Relaxed crystal structures

Li3MoIr3 (P3m1), no spin, relaxed in r2SCAN:
{"group": "P3m1", "cell": {"a": 2.733, "c": 15.699}, "sites": [["Ir", "1a", 0, 0, 0], ["Mo", "1b", "1/3", "2/3", 0.1371], ["Ir", "1a", 0, 0, 0.2738], ["Li", "1b", "1/3", "2/3", 0.4203], ["Ir", "1a", 0, 0, 0.5548], ["Li", "1c", "2/3", "1/3", 0.6857], ["Li", "1b", "1/3", "2/3", 0.86]]}

Li5Mo3Ir7 (P3m1), relaxed in PBE:
{"group": "P3m1", "cell": {"a": 2.729, "c": 33.393}, "sites": [["Ir", "1a", 0, 0, 0], ["Li", "1b", "1/3", "2/3", 0.0691], ["Ir", "1a", 0, 0, 0.1331], ["Li", "1b", "1/3", "2/3", 0.1972], ["Ir", "1a", 0, 0, 0.2669], ["Mo", "1b", "1/3", "2/3", 0.3318], ["Ir", "1a", 0, 0, 0.3967], ["Li", "1b", "1/3", "2/3", 0.4665], ["Ir", "1a", 0, 0, 0.5305], ["Li", "1b", "1/3", "2/3", 0.5959], ["Ir", "1a", 0, 0, 0.6614], ["Li", "1b", "1/3", "2/3", 0.7253], ["Ir", "1a", 0, 0, 0.7944], ["Mo", "1c", "2/3", "1/3", 0.8595], ["Mo", "1b", "1/3", "2/3", 0.935]]}

ZnMo6S8 (P-1), relaxed in r2SCAN:
{"group": "P-1", "cell": {"a": 6.565, "b": 6.611, "c": 6.713, "alpha": 96.04, "beta": 94.88, "gamma": 90.43}, "sites": [["Zn", "1d", 0.5, 0, 0], ["Mo", "2i", 0.2376, 0.5522, 0.4106], ["Mo", "2i", 0.4132, 0.2329, 0.54], ["Mo", "2i", 0.5553, 0.4041, 0.2318], ["S", "2i", 0.1355, 0.394, 0.7114], ["S", "2i", 0.7239, 0.116, 0.3768], ["S", "2i", 0.3736, 0.7113, 0.1325], ["S", "2i", 0.2351, 0.2083, 0.2097]]}

CdMo6S8 (P-1), relaxed in r2SCAN:
{"group": "P-1", "cell": {"a": 6.561, "b": 6.779, "c": 6.8, "alpha": 95.42, "beta": 96.49, "gamma": 90.41}, "sites": [["Cd", "1d", 0.5, 0, 0], ["Mo", "2i", 0.2364, 0.5492, 0.4096], ["Mo", "2i", 0.4161, 0.2375, 0.5433], ["Mo", "2i", 0.5527, 0.4063, 0.2378], ["S", "2i", 0.1407, 0.3903, 0.7073], ["S", "2i", 0.7197, 0.12, 0.3871], ["S", "2i", 0.363, 0.6945, 0.128], ["S", "2i", 0.2273, 0.217, 0.2181]]}

HgMo6S8 (P-1), relaxed in r2SCAN:
{"group": "P-1", "cell": {"a": 6.578, "b": 6.796, "c": 6.829, "alpha": 91.27, "beta": 97.06, "gamma": 90.5}, "sites": [["Hg", "1d", 0.5, 0, 0], ["Mo", "2i", 0.2355, 0.5532, 0.4063], ["Mo", "2i", 0.4165, 0.2359, 0.5508], ["Mo", "2i", 0.5535, 0.4147, 0.2454], ["S", "2i", 0.1424, 0.3814, 0.7064], ["S", "2i", 0.7189, 0.1264, 0.4044], ["S", "2i", 0.3532, 0.6934, 0.111], ["S", "2i", 0.2256, 0.2303, 0.2318]]}

YbMo6S8 (P-1), relaxed in r2SCAN:
{"group": "P-1", "cell": {"a": 6.633, "b": 6.928, "c": 6.604, "alpha": 97.29, "beta": 95.04, "gamma": 90.99}, "sites": [["Yb", "1d", 0.5, 0, 0], ["Mo", "2i", 0.2293, 0.5469, 0.4115], ["Mo", "2i", 0.4174, 0.2378, 0.5391], ["Mo", "2i", 0.5527, 0.4138, 0.2402], ["S", "2i", 0.1359, 0.3819, 0.7021], ["S", "2i", 0.7219, 0.1228, 0.3774], ["S", "2i", 0.3606, 0.6927, 0.1344], ["S", "2i", 0.2244, 0.2244, 0.2067]]}

CaMo6S8 (P-1), no spin, relaxed in r2SCAN:
{"group": "P-1", "cell": {"a": 6.631, "b": 6.997, "c": 6.667, "alpha": 96.64, "beta": 95.21, "gamma": 91.13}, "sites": [["Ca", "1d", 0.5, 0, 0], ["Mo", "2i", 0.2309, 0.5463, 0.4093], ["Mo", "2i", 0.4165, 0.2396, 0.5439], ["Mo", "2i", 0.5527, 0.4121, 0.2452], ["S", "2i", 0.1357, 0.3832, 0.6998], ["S", "2i", 0.7185, 0.1259, 0.3881], ["S", "2i", 0.3645, 0.6876, 0.1317], ["S", "2i", 0.2235, 0.2263, 0.217]]}

LuMo6AsS7 (P1), relaxed in r2SCAN:
{"group": "P1", "cell": {"a": 6.701, "b": 6.853, "c": 6.641, "alpha": 98.4, "beta": 95.6, "gamma": 90.6}, "sites": [["Lu", "1a", 0.5, 0.004, 0], ["Mo", "1a", 0.2126, 0.5499, 0.4139], ["Mo", "1a", 0.7607, 0.4526, 0.5933], ["Mo", "1a", 0.4134, 0.2401, 0.5398], ["Mo", "1a", 0.5717, 0.7667, 0.4591], ["Mo", "1a", 0.5426, 0.4135, 0.2445], ["Mo", "1a", 0.4382, 0.5918, 0.7614], ["S", "1a", 0.129, 0.3837, 0.6996], ["S", "1a", 0.8527, 0.614, 0.3099], ["S", "1a", 0.7146, 0.1165, 0.3762], ["S", "1a", 0.2719, 0.8864, 0.6282], ["As", "1a", 0.3195, 0.7012, 0.1301], ["S", "1a", 0.6326, 0.3131, 0.8706], ["S", "1a", 0.2209, 0.2201, 0.2032], ["S", "1a", 0.764, 0.7832, 0.801]]}
